Relaxed surfaces of SrAg (Pnma)

Miller indices refer to the conventional cell with roughly a = 41.3 Å, b = 4.8 Å, c = 6.4 Å. A slab's termination, or an adsorbate's site, needn't be the most stable one. Unless it was free, the lattice is the bulk crystal's, which may come from another functional.

A (10 1 0) slab with N added as an adsorbate (60 Ag, 1 N and 60 Sr atoms), relaxed in RPBE with the first 70 atoms held:
121
Lattice="6.5481 0 0 0 64.8478 0 0 0 22.9788" pbc="T T F"
Ag 5.668 5.744 6.627
Ag 0.674 12.233 6.63
Ag 5.686 18.715 6.623
Ag 4.135 25.201 6.616
Ag 5.7 31.689 6.63
Ag 4.154 38.168 6.627
Ag 2.6 44.657 6.63
Ag 4.136 51.139 6.623
Ag 5.687 57.625 6.616
Ag 4.122 64.113 6.63
Sr 4.165 2.686 6.784
Sr 5.706 9.18 6.769
Sr 0.639 15.657 6.785
Sr 5.649 22.144 6.776
Sr 4.195 28.633 6.78
Sr 5.657 35.11 6.784
Sr 4.116 41.604 6.769
Sr 2.635 48.081 6.785
Sr 4.173 54.568 6.776
Sr 5.627 61.056 6.78
Sr 0.85 0.038 7.465
Sr 2.401 6.53 7.458
Sr 3.953 13.007 7.468
Sr 2.408 19.498 7.457
Sr 0.865 25.984 7.459
Sr 2.424 32.462 7.465
Sr 0.873 38.954 7.458
Sr 5.87 45.431 7.468
Sr 0.866 51.922 7.457
Sr 2.409 58.408 7.459
Ag 0.827 3.487 7.593
Ag 2.379 9.973 7.585
Ag 3.978 16.456 7.592
Ag 2.429 22.942 7.589
Ag 0.861 29.426 7.6
Ag 2.448 35.911 7.593
Ag 0.895 42.397 7.585
Ag 5.844 48.88 7.592
Ag 0.845 55.366 7.589
Ag 2.413 61.85 7.6
Ag 0.754 8.523 9.633
Ag 4.054 21.493 9.636
Ag 2.52 40.947 9.633
Ag 5.768 53.917 9.636
Ag 5.721 2.031 9.657
Ag 5.634 15.003 9.656
Ag 5.758 27.979 9.651
Ag 4.101 34.455 9.657
Ag 4.188 47.426 9.656
Ag 4.064 60.403 9.651
Sr 5.72 5.471 9.899
Sr 0.687 11.953 9.901
Sr 5.635 18.444 9.896
Sr 4.129 24.931 9.897
Sr 5.704 31.405 9.9
Sr 4.102 37.894 9.899
Sr 2.587 44.377 9.901
Sr 4.187 50.868 9.896
Sr 5.693 57.355 9.897
Sr 4.118 63.829 9.9
Sr 2.361 2.859 10.583
Sr 3.961 9.35 10.578
Sr 2.446 15.832 10.58
Sr 0.844 22.321 10.579
Sr 2.419 28.796 10.582
Sr 0.913 35.282 10.583
Sr 5.861 41.774 10.578
Sr 0.828 48.256 10.58
Sr 2.43 54.745 10.579
Sr 0.855 61.22 10.582
Ag 0.695 64.608 10.738
Ag 4.016 12.797 10.839
Ag 2.444 19.282 10.819
Ag 0.794 25.753 10.825
Ag 2.49 32.238 10.841
Ag 0.912 38.729 10.821
Ag 5.8 45.208 10.845
Ag 0.827 51.704 10.821
Ag 2.485 58.186 10.828
Ag 2.306 6.335 10.853
N 3.13 1.521 12.601
Sr 5.462 1.868 12.929
Ag 5.631 11.399 12.896
Ag 4.094 17.848 12.885
Ag 5.688 24.317 12.881
Ag 4.118 30.795 12.894
Ag 2.566 37.282 12.888
Ag 4.171 43.763 12.897
Ag 5.724 50.254 12.886
Ag 4.128 56.751 12.886
Ag 5.777 63.195 12.873
Ag 0.515 5.08 12.981
Sr 0.635 8.399 13.026
Sr 5.661 14.816 13.015
Sr 4.119 21.286 13.012
Sr 5.685 27.755 13.018
Sr 4.135 34.234 13.019
Sr 2.594 40.728 13.01
Sr 4.153 47.205 13.019
Sr 5.698 53.707 13.013
Sr 4.134 60.208 13.023
Sr 2.444 64.319 13.563
Sr 2.409 12.2 13.702
Sr 0.883 18.654 13.69
Sr 2.355 25.112 13.693
Sr 0.896 31.593 13.7
Sr 5.906 38.084 13.688
Sr 0.844 44.557 13.706
Sr 2.385 51.06 13.686
Sr 0.916 57.554 13.687
Sr 3.814 5.819 13.763
Ag 2.138 2.974 13.878
Ag 3.907 9.182 13.869
Ag 2.381 15.607 13.864
Ag 0.847 22.062 13.857
Ag 2.414 28.539 13.871
Ag 0.853 35.023 13.861
Ag 5.876 41.504 13.854
Ag 0.887 47.998 13.858
Ag 2.419 54.486 13.857
Ag 0.857 60.971 13.889

A (10 1 0) slab with N added as an adsorbate (60 Ag, 1 N and 60 Sr atoms), relaxed in RPBE with the first 70 atoms held:
121
Lattice="6.5481 0 0 0 64.8478 0 0 0 22.9788" pbc="T T F"
Ag 5.668 5.744 6.627
Ag 0.674 12.233 6.63
Ag 5.686 18.715 6.623
Ag 4.135 25.201 6.616
Ag 5.7 31.689 6.63
Ag 4.154 38.168 6.627
Ag 2.6 44.657 6.63
Ag 4.136 51.139 6.623
Ag 5.687 57.625 6.616
Ag 4.122 64.113 6.63
Sr 4.165 2.686 6.784
Sr 5.706 9.18 6.769
Sr 0.639 15.657 6.785
Sr 5.649 22.144 6.776
Sr 4.195 28.633 6.78
Sr 5.657 35.11 6.784
Sr 4.116 41.604 6.769
Sr 2.635 48.081 6.785
Sr 4.173 54.568 6.776
Sr 5.627 61.056 6.78
Sr 0.85 0.038 7.465
Sr 2.401 6.53 7.458
Sr 3.953 13.007 7.468
Sr 2.408 19.498 7.457
Sr 0.865 25.984 7.459
Sr 2.424 32.462 7.465
Sr 0.873 38.954 7.458
Sr 5.87 45.431 7.468
Sr 0.866 51.922 7.457
Sr 2.409 58.408 7.459
Ag 0.827 3.487 7.593
Ag 2.379 9.973 7.585
Ag 3.978 16.456 7.592
Ag 2.429 22.942 7.589
Ag 0.861 29.426 7.6
Ag 2.448 35.911 7.593
Ag 0.895 42.397 7.585
Ag 5.844 48.88 7.592
Ag 0.845 55.366 7.589
Ag 2.413 61.85 7.6
Ag 0.754 8.523 9.633
Ag 4.054 21.493 9.636
Ag 2.52 40.947 9.633
Ag 5.768 53.917 9.636
Ag 5.721 2.031 9.657
Ag 5.634 15.003 9.656
Ag 5.758 27.979 9.651
Ag 4.101 34.455 9.657
Ag 4.188 47.426 9.656
Ag 4.064 60.403 9.651
Sr 5.72 5.471 9.899
Sr 0.687 11.953 9.901
Sr 5.635 18.444 9.896
Sr 4.129 24.931 9.897
Sr 5.704 31.405 9.9
Sr 4.102 37.894 9.899
Sr 2.587 44.377 9.901
Sr 4.187 50.868 9.896
Sr 5.693 57.355 9.897
Sr 4.118 63.829 9.9
Sr 2.361 2.859 10.583
Sr 3.961 9.35 10.578
Sr 2.446 15.832 10.58
Sr 0.844 22.321 10.579
Sr 2.419 28.796 10.582
Sr 0.913 35.282 10.583
Sr 5.861 41.774 10.578
Sr 0.828 48.256 10.58
Sr 2.43 54.745 10.579
Sr 0.855 61.22 10.582
Ag 2.363 6.301 10.823
Ag 4.022 12.782 10.844
Ag 2.446 19.276 10.82
Ag 0.795 25.75 10.825
Ag 2.488 32.231 10.839
Ag 0.905 38.714 10.815
Ag 5.806 45.185 10.844
Ag 2.517 58.24 10.781
Ag 0.799 64.656 10.842
Ag 0.726 51.755 11.046
Ag 0.71 4.84 12.89
Ag 5.651 11.33 12.895
Ag 4.097 17.82 12.886
Ag 5.687 24.302 12.881
Ag 4.118 30.776 12.891
Ag 2.569 37.239 12.882
Ag 4.143 43.669 12.884
Ag 5.507 50.101 12.904
N 3.051 55.245 12.919
Ag 4.616 56.893 12.868
Ag 5.762 63.174 12.89
Sr 5.703 1.781 13.022
Sr 0.681 8.293 13.011
Sr 5.669 14.773 13.018
Sr 4.121 21.267 13.013
Sr 5.684 27.737 13.018
Sr 4.139 34.203 13.018
Sr 2.588 40.656 13.009
Sr 4.065 47.053 13.002
Sr 4.322 60.143 13.035
Sr 4.999 53.687 13.156
Sr 3.916 5.639 13.687
Sr 2.431 12.122 13.704
Sr 0.889 18.623 13.688
Sr 2.353 25.093 13.693
Sr 0.898 31.566 13.701
Sr 5.906 38.022 13.689
Sr 0.8 44.401 13.724
Sr 1.468 56.985 13.66
Sr 2.408 63.96 13.696
Ag 5.852 41.402 13.847
Ag 0.719 47.716 13.817
Ag 1.694 53.691 13.767
Ag 2.433 2.566 13.854
Ag 3.949 9.066 13.854
Ag 2.386 15.562 13.857
Ag 0.848 22.039 13.854
Ag 2.414 28.518 13.869
Ag 0.859 34.984 13.86
Sr 2.084 50.621 13.943
Ag 1.06 60.873 13.855

A (10 1 0) slab with N added as an adsorbate (60 Ag, 1 N and 60 Sr atoms), relaxed in RPBE with the first 70 atoms held:
121
Lattice="6.5481 0 0 0 64.8478 0 0 0 22.9788" pbc="T T F"
Ag 5.668 5.744 6.627
Ag 0.674 12.233 6.63
Ag 5.686 18.715 6.623
Ag 4.135 25.201 6.616
Ag 5.7 31.689 6.63
Ag 4.154 38.168 6.627
Ag 2.6 44.657 6.63
Ag 4.136 51.139 6.623
Ag 5.687 57.625 6.616
Ag 4.122 64.113 6.63
Sr 4.165 2.686 6.784
Sr 5.706 9.18 6.769
Sr 0.639 15.657 6.785
Sr 5.649 22.144 6.776
Sr 4.195 28.633 6.78
Sr 5.657 35.11 6.784
Sr 4.116 41.604 6.769
Sr 2.635 48.081 6.785
Sr 4.173 54.568 6.776
Sr 5.627 61.056 6.78
Sr 0.85 0.038 7.465
Sr 2.401 6.53 7.458
Sr 3.953 13.007 7.468
Sr 2.408 19.498 7.457
Sr 0.865 25.984 7.459
Sr 2.424 32.462 7.465
Sr 0.873 38.954 7.458
Sr 5.87 45.431 7.468
Sr 0.866 51.922 7.457
Sr 2.409 58.408 7.459
Ag 0.827 3.487 7.593
Ag 2.379 9.973 7.585
Ag 3.978 16.456 7.592
Ag 2.429 22.942 7.589
Ag 0.861 29.426 7.6
Ag 2.448 35.911 7.593
Ag 0.895 42.397 7.585
Ag 5.844 48.88 7.592
Ag 0.845 55.366 7.589
Ag 2.413 61.85 7.6
Ag 0.754 8.523 9.633
Ag 4.054 21.493 9.636
Ag 2.52 40.947 9.633
Ag 5.768 53.917 9.636
Ag 5.721 2.031 9.657
Ag 5.634 15.003 9.656
Ag 5.758 27.979 9.651
Ag 4.101 34.455 9.657
Ag 4.188 47.426 9.656
Ag 4.064 60.403 9.651
Sr 5.72 5.471 9.899
Sr 0.687 11.953 9.901
Sr 5.635 18.444 9.896
Sr 4.129 24.931 9.897
Sr 5.704 31.405 9.9
Sr 4.102 37.894 9.899
Sr 2.587 44.377 9.901
Sr 4.187 50.868 9.896
Sr 5.693 57.355 9.897
Sr 4.118 63.829 9.9
Sr 2.361 2.859 10.583
Sr 3.961 9.35 10.578
Sr 2.446 15.832 10.58
Sr 0.844 22.321 10.579
Sr 2.419 28.796 10.582
Sr 0.913 35.282 10.583
Sr 5.861 41.774 10.578
Sr 0.828 48.256 10.58
Sr 2.43 54.745 10.579
Sr 0.855 61.22 10.582
Ag 2.362 6.304 10.821
Ag 4.022 12.783 10.844
Ag 2.446 19.276 10.819
Ag 0.791 25.753 10.826
Ag 2.486 32.234 10.841
Ag 0.862 38.666 10.785
Ag 5.687 45.279 10.788
Ag 0.833 51.7 10.819
Ag 2.481 58.176 10.827
Ag 0.783 64.662 10.842
N 1.472 42.762 11.532
Sr 2.367 40.926 12.836
Ag 0.707 4.855 12.888
Ag 5.65 11.336 12.897
Ag 4.097 17.824 12.887
Ag 5.687 24.308 12.882
Ag 4.115 30.796 12.893
Ag 2.515 37.278 12.864
Ag 4.254 43.817 12.937
Ag 5.738 50.229 12.883
Ag 4.137 56.728 12.885
Ag 5.704 63.214 12.894
Sr 5.686 1.807 13.019
Sr 0.68 8.302 13.01
Sr 5.669 14.778 13.018
Sr 4.121 21.273 13.012
Sr 5.683 27.75 13.019
Sr 4.119 34.234 13.02
Sr 5.706 53.69 13.012
Sr 4.139 60.17 13.018
Sr 4.206 47.209 13.056
Sr 0.918 44.293 13.303
Sr 3.915 5.656 13.688
Sr 2.43 12.13 13.706
Sr 0.889 18.628 13.688
Sr 2.353 25.104 13.693
Sr 0.891 31.587 13.701
Sr 5.825 38.077 13.678
Sr 2.39 51.032 13.684
Sr 0.925 57.524 13.694
Sr 2.377 64.01 13.7
Ag 0.945 47.959 13.822
Ag 2.42 2.595 13.86
Ag 3.946 9.077 13.855
Ag 2.386 15.567 13.858
Ag 0.849 22.047 13.854
Ag 2.411 28.533 13.871
Ag 0.825 35.034 13.866
Ag 2.428 54.459 13.854
Ag 0.861 60.953 13.869
Ag 5.571 41.417 13.99

A (10 1 0) slab (60 Ag and 60 Sr atoms), relaxed in RPBE with the first 70 atoms held:
120
Lattice="6.5481 0 0 0 64.8478 0 0 0 22.9788" pbc="T T F"
Ag 5.668 5.744 6.627
Ag 0.674 12.233 6.63
Ag 5.686 18.715 6.623
Ag 4.135 25.201 6.616
Ag 5.7 31.689 6.63
Ag 4.154 38.168 6.627
Ag 2.6 44.657 6.63
Ag 4.136 51.139 6.623
Ag 5.687 57.625 6.616
Ag 4.122 64.113 6.63
Sr 4.165 2.686 6.784
Sr 5.706 9.18 6.769
Sr 0.639 15.657 6.785
Sr 5.649 22.144 6.776
Sr 4.195 28.633 6.78
Sr 5.657 35.11 6.784
Sr 4.116 41.604 6.769
Sr 2.635 48.081 6.785
Sr 4.173 54.568 6.776
Sr 5.627 61.056 6.78
Sr 0.85 0.038 7.465
Sr 2.401 6.53 7.458
Sr 3.953 13.007 7.468
Sr 2.408 19.498 7.457
Sr 0.865 25.984 7.459
Sr 2.424 32.462 7.465
Sr 0.873 38.954 7.458
Sr 5.87 45.431 7.468
Sr 0.866 51.922 7.457
Sr 2.409 58.408 7.459
Ag 0.827 3.487 7.593
Ag 2.379 9.973 7.585
Ag 3.978 16.456 7.592
Ag 2.429 22.942 7.589
Ag 0.861 29.426 7.6
Ag 2.448 35.911 7.593
Ag 0.895 42.397 7.585
Ag 5.844 48.88 7.592
Ag 0.845 55.366 7.589
Ag 2.413 61.85 7.6
Ag 0.754 8.523 9.633
Ag 4.054 21.493 9.636
Ag 2.52 40.947 9.633
Ag 5.768 53.917 9.636
Ag 5.721 2.031 9.657
Ag 5.634 15.003 9.656
Ag 5.758 27.979 9.651
Ag 4.101 34.455 9.657
Ag 4.188 47.426 9.656
Ag 4.064 60.403 9.651
Sr 5.72 5.471 9.899
Sr 0.687 11.953 9.901
Sr 5.635 18.444 9.896
Sr 4.129 24.931 9.897
Sr 5.704 31.405 9.9
Sr 4.102 37.894 9.899
Sr 2.587 44.377 9.901
Sr 4.187 50.868 9.896
Sr 5.693 57.355 9.897
Sr 4.118 63.829 9.9
Sr 2.361 2.859 10.583
Sr 3.961 9.35 10.578
Sr 2.446 15.832 10.58
Sr 0.844 22.321 10.579
Sr 2.419 28.796 10.582
Sr 0.913 35.282 10.583
Sr 5.861 41.774 10.578
Sr 0.828 48.256 10.58
Sr 2.43 54.745 10.579
Sr 0.855 61.22 10.582
Ag 2.362 6.304 10.821
Ag 4.022 12.783 10.844
Ag 2.446 19.277 10.82
Ag 0.794 25.752 10.826
Ag 2.49 32.238 10.842
Ag 0.912 38.728 10.821
Ag 5.8 45.207 10.844
Ag 0.828 51.7 10.819
Ag 2.479 58.176 10.826
Ag 0.784 64.662 10.842
Ag 0.707 4.857 12.888
Ag 5.65 11.337 12.897
Ag 4.097 17.824 12.886
Ag 5.688 24.309 12.883
Ag 4.118 30.792 12.894
Ag 2.567 37.28 12.888
Ag 4.172 43.761 12.897
Ag 5.725 50.249 12.886
Ag 4.132 56.735 12.883
Ag 5.704 63.217 12.894
Sr 5.687 1.809 13.019
Sr 0.68 8.303 13.01
Sr 5.669 14.778 13.018
Sr 4.121 21.273 13.012
Sr 5.685 27.749 13.018
Sr 4.135 34.232 13.019
Sr 2.594 40.727 13.01
Sr 4.153 47.202 13.018
Sr 5.701 53.697 13.012
Sr 4.137 60.174 13.018
Sr 3.915 5.658 13.688
Sr 2.43 12.13 13.706
Sr 0.888 18.629 13.688
Sr 2.353 25.102 13.693
Sr 0.897 31.588 13.7
Sr 5.907 38.082 13.688
Sr 0.844 44.555 13.706
Sr 2.386 51.054 13.688
Sr 0.919 57.528 13.692
Sr 2.377 64.013 13.7
Ag 2.421 2.597 13.861
Ag 3.946 9.078 13.854
Ag 2.386 15.568 13.858
Ag 0.848 22.046 13.855
Ag 2.414 28.532 13.87
Ag 0.853 35.021 13.861
Ag 5.876 41.502 13.854
Ag 0.888 47.993 13.858
Ag 2.427 54.473 13.855
Ag 0.859 60.958 13.87

A (10 1 0) slab with H added as an adsorbate (60 Ag, 1 H and 60 Sr atoms), relaxed in RPBE with the first 60 atoms held:
121
Lattice="6.5481 0 0 0 64.8478 0 0 0 22.9788" pbc="T T F"
Ag 5.671 5.743 6.627
Ag 0.678 12.233 6.63
Ag 5.688 18.714 6.623
Ag 4.135 25.201 6.616
Ag 5.699 31.688 6.63
Ag 4.151 38.167 6.627
Ag 2.596 44.657 6.63
Ag 4.134 51.138 6.623
Ag 5.687 57.625 6.616
Ag 4.123 64.112 6.63
Sr 4.167 2.686 6.784
Sr 5.709 9.18 6.769
Sr 0.642 15.657 6.785
Sr 5.65 22.144 6.776
Sr 4.194 28.632 6.781
Sr 5.655 35.11 6.784
Sr 4.113 41.604 6.769
Sr 2.632 48.08 6.785
Sr 4.172 54.568 6.776
Sr 5.628 61.056 6.781
Sr 0.851 0.037 7.466
Sr 2.403 6.529 7.458
Sr 3.956 13.007 7.468
Sr 2.409 19.498 7.457
Sr 0.865 25.984 7.459
Sr 2.423 32.461 7.466
Sr 0.871 38.953 7.458
Sr 5.866 45.431 7.468
Sr 0.865 51.922 7.457
Sr 2.409 58.408 7.459
Ag 0.829 3.487 7.593
Ag 2.382 9.973 7.585
Ag 3.981 16.456 7.592
Ag 2.429 22.942 7.589
Ag 0.861 29.426 7.6
Ag 2.445 35.911 7.593
Ag 0.892 42.396 7.585
Ag 5.841 48.88 7.592
Ag 0.845 55.366 7.589
Ag 2.413 61.85 7.6
Ag 0.757 8.523 9.633
Ag 4.055 21.493 9.635
Ag 2.517 40.947 9.633
Ag 5.767 53.917 9.635
Ag 5.722 2.031 9.657
Ag 5.637 15.003 9.656
Ag 5.758 27.979 9.651
Ag 4.1 34.455 9.657
Ag 4.185 47.427 9.656
Ag 4.064 60.403 9.651
Sr 5.723 5.471 9.899
Sr 0.69 11.953 9.901
Sr 5.637 18.445 9.896
Sr 4.129 24.931 9.897
Sr 5.703 31.405 9.9
Sr 4.099 37.895 9.899
Sr 2.584 44.377 9.901
Sr 4.185 50.869 9.896
Sr 5.693 57.355 9.897
Sr 4.119 63.829 9.9
Sr 2.393 2.86 10.599
Sr 3.963 9.345 10.581
Sr 2.45 15.826 10.581
Sr 0.843 22.318 10.582
Sr 2.424 28.793 10.585
Sr 0.911 35.28 10.583
Sr 5.854 41.771 10.58
Sr 0.826 48.252 10.581
Sr 2.43 54.739 10.582
Sr 0.841 61.208 10.578
Ag 2.368 6.303 10.816
Ag 4.027 12.778 10.844
Ag 2.448 19.274 10.82
Ag 0.794 25.75 10.826
Ag 2.49 32.235 10.842
Ag 0.909 38.727 10.821
Ag 5.796 45.205 10.844
Ag 0.826 51.697 10.819
Ag 2.474 58.172 10.824
Ag 0.775 64.652 10.821
Ag 5.639 63.161 12.843
Ag 0.715 4.832 12.856
Ag 5.653 11.312 12.898
Ag 4.101 17.812 12.884
Ag 5.688 24.303 12.883
Ag 4.118 30.789 12.895
Ag 2.564 37.278 12.888
Ag 4.167 43.757 12.897
Ag 5.721 50.241 12.886
Ag 4.123 56.718 12.881
Sr 0.676 8.27 13.016
Sr 5.673 14.762 13.018
Sr 4.123 21.265 13.013
Sr 5.686 27.745 13.019
Sr 4.134 34.229 13.02
Sr 2.589 40.723 13.011
Sr 4.149 47.196 13.019
Sr 5.696 53.685 13.014
Sr 4.108 60.153 13.026
Sr 5.753 1.764 13.141
Sr 3.909 5.56 13.678
Sr 2.437 12.105 13.702
Sr 0.892 18.617 13.688
Sr 2.354 25.097 13.693
Sr 0.897 31.585 13.7
Sr 5.904 38.078 13.688
Sr 0.84 44.549 13.706
Sr 2.382 51.044 13.689
Sr 0.905 57.511 13.691
Sr 2.274 64.039 13.744
Ag 3.943 9.034 13.849
Ag 2.406 2.534 13.937
Ag 2.391 15.551 13.856
Ag 0.85 22.037 13.856
Ag 2.415 28.528 13.871
Ag 0.851 35.017 13.861
Ag 5.871 41.498 13.855
Ag 0.884 47.985 13.858
Ag 2.419 54.459 13.857
Ag 0.821 60.932 13.865
H 1.132 1.17 14.614

A (10 1 0) slab with H added as an adsorbate (60 Ag, 1 H and 60 Sr atoms), relaxed in RPBE with the first 60 atoms held:
121
Lattice="6.5481 0 0 0 64.8478 0 0 0 22.9788" pbc="T T F"
Ag 5.671 5.743 6.627
Ag 0.678 12.233 6.63
Ag 5.688 18.714 6.623
Ag 4.135 25.201 6.616
Ag 5.699 31.688 6.63
Ag 4.151 38.167 6.627
Ag 2.596 44.657 6.63
Ag 4.134 51.138 6.623
Ag 5.687 57.625 6.616
Ag 4.123 64.112 6.63
Sr 4.167 2.686 6.784
Sr 5.709 9.18 6.769
Sr 0.642 15.657 6.785
Sr 5.65 22.144 6.776
Sr 4.194 28.632 6.781
Sr 5.655 35.11 6.784
Sr 4.113 41.604 6.769
Sr 2.632 48.08 6.785
Sr 4.172 54.568 6.776
Sr 5.628 61.056 6.781
Sr 0.851 0.037 7.466
Sr 2.403 6.529 7.458
Sr 3.956 13.007 7.468
Sr 2.409 19.498 7.457
Sr 0.865 25.984 7.459
Sr 2.423 32.461 7.466
Sr 0.871 38.953 7.458
Sr 5.866 45.431 7.468
Sr 0.865 51.922 7.457
Sr 2.409 58.408 7.459
Ag 0.829 3.487 7.593
Ag 2.382 9.973 7.585
Ag 3.981 16.456 7.592
Ag 2.429 22.942 7.589
Ag 0.861 29.426 7.6
Ag 2.445 35.911 7.593
Ag 0.892 42.396 7.585
Ag 5.841 48.88 7.592
Ag 0.845 55.366 7.589
Ag 2.413 61.85 7.6
Ag 0.757 8.523 9.633
Ag 4.055 21.493 9.635
Ag 2.517 40.947 9.633
Ag 5.767 53.917 9.635
Ag 5.722 2.031 9.657
Ag 5.637 15.003 9.656
Ag 5.758 27.979 9.651
Ag 4.1 34.455 9.657
Ag 4.185 47.427 9.656
Ag 4.064 60.403 9.651
Sr 5.723 5.471 9.899
Sr 0.69 11.953 9.901
Sr 5.637 18.445 9.896
Sr 4.129 24.931 9.897
Sr 5.703 31.405 9.9
Sr 4.099 37.895 9.899
Sr 2.584 44.377 9.901
Sr 4.185 50.869 9.896
Sr 5.693 57.355 9.897
Sr 4.119 63.829 9.9
Sr 2.361 2.859 10.589
Sr 3.968 9.35 10.585
Sr 2.45 15.833 10.586
Sr 0.842 22.322 10.587
Sr 2.424 28.796 10.591
Sr 0.913 35.285 10.591
Sr 5.86 41.773 10.584
Sr 0.827 48.251 10.585
Sr 2.42 54.75 10.587
Sr 0.849 61.221 10.59
Ag 2.366 6.305 10.823
Ag 4.026 12.784 10.847
Ag 2.447 19.279 10.823
Ag 0.794 25.754 10.83
Ag 2.491 32.24 10.845
Ag 0.91 38.731 10.823
Ag 5.794 45.205 10.833
Ag 0.806 51.705 10.832
Ag 2.476 58.185 10.83
Ag 0.783 64.662 10.845
Ag 0.711 4.862 12.893
Ag 5.655 11.341 12.903
Ag 4.098 17.828 12.892
Ag 5.688 24.314 12.889
Ag 4.119 30.799 12.901
Ag 2.563 37.293 12.896
Ag 4.183 43.781 12.903
Ag 4.131 56.751 12.887
Ag 5.702 63.226 12.902
Sr 5.689 1.814 13.025
Sr 0.686 8.307 13.015
Sr 5.671 14.781 13.022
Sr 4.121 21.277 13.018
Sr 5.688 27.755 13.024
Sr 4.133 34.243 13.025
Sr 2.591 40.744 13.011
Sr 4.173 47.217 13.027
Ag 5.714 50.319 12.974
Sr 5.691 53.717 13.012
Sr 4.133 60.185 13.024
Sr 3.918 5.665 13.696
Sr 2.435 12.136 13.714
Sr 0.89 18.635 13.696
Sr 2.354 25.109 13.7
Sr 0.898 31.599 13.707
Sr 5.903 38.102 13.693
Sr 0.878 44.607 13.702
Sr 2.366 51.078 13.711
Sr 0.916 57.548 13.703
Sr 2.376 64.024 13.708
Ag 2.423 2.605 13.871
Ag 3.953 9.084 13.865
Ag 2.388 15.573 13.867
Ag 0.847 22.052 13.866
Ag 2.417 28.541 13.882
Ag 0.849 35.034 13.873
Ag 5.875 41.533 13.874
Ag 2.423 54.5 13.866
Ag 0.858 60.969 13.882
Ag 0.941 48.025 13.951
H 0.323 49.836 14.477

A (10 1 0) slab with S added as an adsorbate (60 Ag, 1 S and 60 Sr atoms), relaxed in RPBE with the first 60 atoms held:
121
Lattice="6.5481 0 0 0 64.8478 0 0 0 22.9788" pbc="T T F"
Ag 5.671 5.743 6.627
Ag 0.678 12.233 6.63
Ag 5.688 18.714 6.623
Ag 4.135 25.201 6.616
Ag 5.699 31.688 6.63
Ag 4.151 38.167 6.627
Ag 2.596 44.657 6.63
Ag 4.134 51.138 6.623
Ag 5.687 57.625 6.616
Ag 4.123 64.112 6.63
Sr 4.167 2.686 6.784
Sr 5.709 9.18 6.769
Sr 0.642 15.657 6.785
Sr 5.65 22.144 6.776
Sr 4.194 28.632 6.781
Sr 5.655 35.11 6.784
Sr 4.113 41.604 6.769
Sr 2.632 48.08 6.785
Sr 4.172 54.568 6.776
Sr 5.628 61.056 6.781
Sr 0.851 0.037 7.466
Sr 2.403 6.529 7.458
Sr 3.956 13.007 7.468
Sr 2.409 19.498 7.457
Sr 0.865 25.984 7.459
Sr 2.423 32.461 7.466
Sr 0.871 38.953 7.458
Sr 5.866 45.431 7.468
Sr 0.865 51.922 7.457
Sr 2.409 58.408 7.459
Ag 0.829 3.487 7.593
Ag 2.382 9.973 7.585
Ag 3.981 16.456 7.592
Ag 2.429 22.942 7.589
Ag 0.861 29.426 7.6
Ag 2.445 35.911 7.593
Ag 0.892 42.396 7.585
Ag 5.841 48.88 7.592
Ag 0.845 55.366 7.589
Ag 2.413 61.85 7.6
Ag 0.757 8.523 9.633
Ag 4.055 21.493 9.635
Ag 2.517 40.947 9.633
Ag 5.767 53.917 9.635
Ag 5.722 2.031 9.657
Ag 5.637 15.003 9.656
Ag 5.758 27.979 9.651
Ag 4.1 34.455 9.657
Ag 4.185 47.427 9.656
Ag 4.064 60.403 9.651
Sr 5.723 5.471 9.899
Sr 0.69 11.953 9.901
Sr 5.637 18.445 9.896
Sr 4.129 24.931 9.897
Sr 5.703 31.405 9.9
Sr 4.099 37.895 9.899
Sr 2.584 44.377 9.901
Sr 4.185 50.869 9.896
Sr 5.693 57.355 9.897
Sr 4.119 63.829 9.9
Sr 2.382 2.87 10.536
Sr 3.932 9.358 10.559
Sr 2.44 15.837 10.581
Sr 0.84 22.326 10.582
Sr 2.424 28.796 10.587
Sr 0.911 35.282 10.584
Sr 5.854 41.772 10.581
Sr 0.826 48.254 10.581
Sr 2.432 54.742 10.583
Sr 0.855 61.212 10.587
Ag 4.008 12.803 10.834
Ag 2.443 19.286 10.82
Ag 0.795 25.755 10.826
Ag 2.489 32.238 10.842
Ag 0.908 38.728 10.821
Ag 5.797 45.206 10.844
Ag 0.827 51.699 10.819
Ag 2.482 58.172 10.827
Ag 0.801 64.655 10.836
Ag 2.408 6.308 10.887
Ag 0.789 4.73 12.816
Ag 5.614 11.376 12.886
Ag 4.087 17.847 12.885
Ag 5.687 24.318 12.883
Ag 4.117 30.796 12.895
Ag 2.564 37.281 12.888
Ag 4.167 43.76 12.897
Ag 5.724 50.245 12.886
Ag 4.138 56.724 12.882
Ag 5.734 63.21 12.897
Sr 5.737 1.819 13.015
Sr 5.648 14.807 13.016
Sr 4.115 21.287 13.014
Sr 5.686 27.756 13.019
Sr 4.133 34.234 13.019
Sr 2.589 40.726 13.011
Sr 4.151 47.199 13.018
Sr 5.702 53.691 13.015
Sr 4.147 60.16 13.018
Sr 0.58 8.287 13.161
Sr 2.387 12.194 13.697
Sr 0.878 18.651 13.69
Sr 2.353 25.113 13.695
Sr 0.896 31.592 13.701
Sr 5.903 38.082 13.689
Sr 0.841 44.553 13.707
Sr 2.385 51.048 13.689
Sr 0.925 57.517 13.695
Sr 2.412 63.986 13.699
Ag 2.498 2.502 13.772
Ag 3.815 9.212 13.822
Ag 2.363 15.602 13.858
Ag 0.841 22.061 13.859
Ag 2.415 28.539 13.874
Ag 0.851 35.022 13.862
Ag 5.87 41.502 13.856
Ag 0.886 47.988 13.857
Ag 2.428 54.464 13.856
Ag 0.872 60.942 13.875
Sr 3.764 5.754 14.174
S 6.518 6.094 14.845
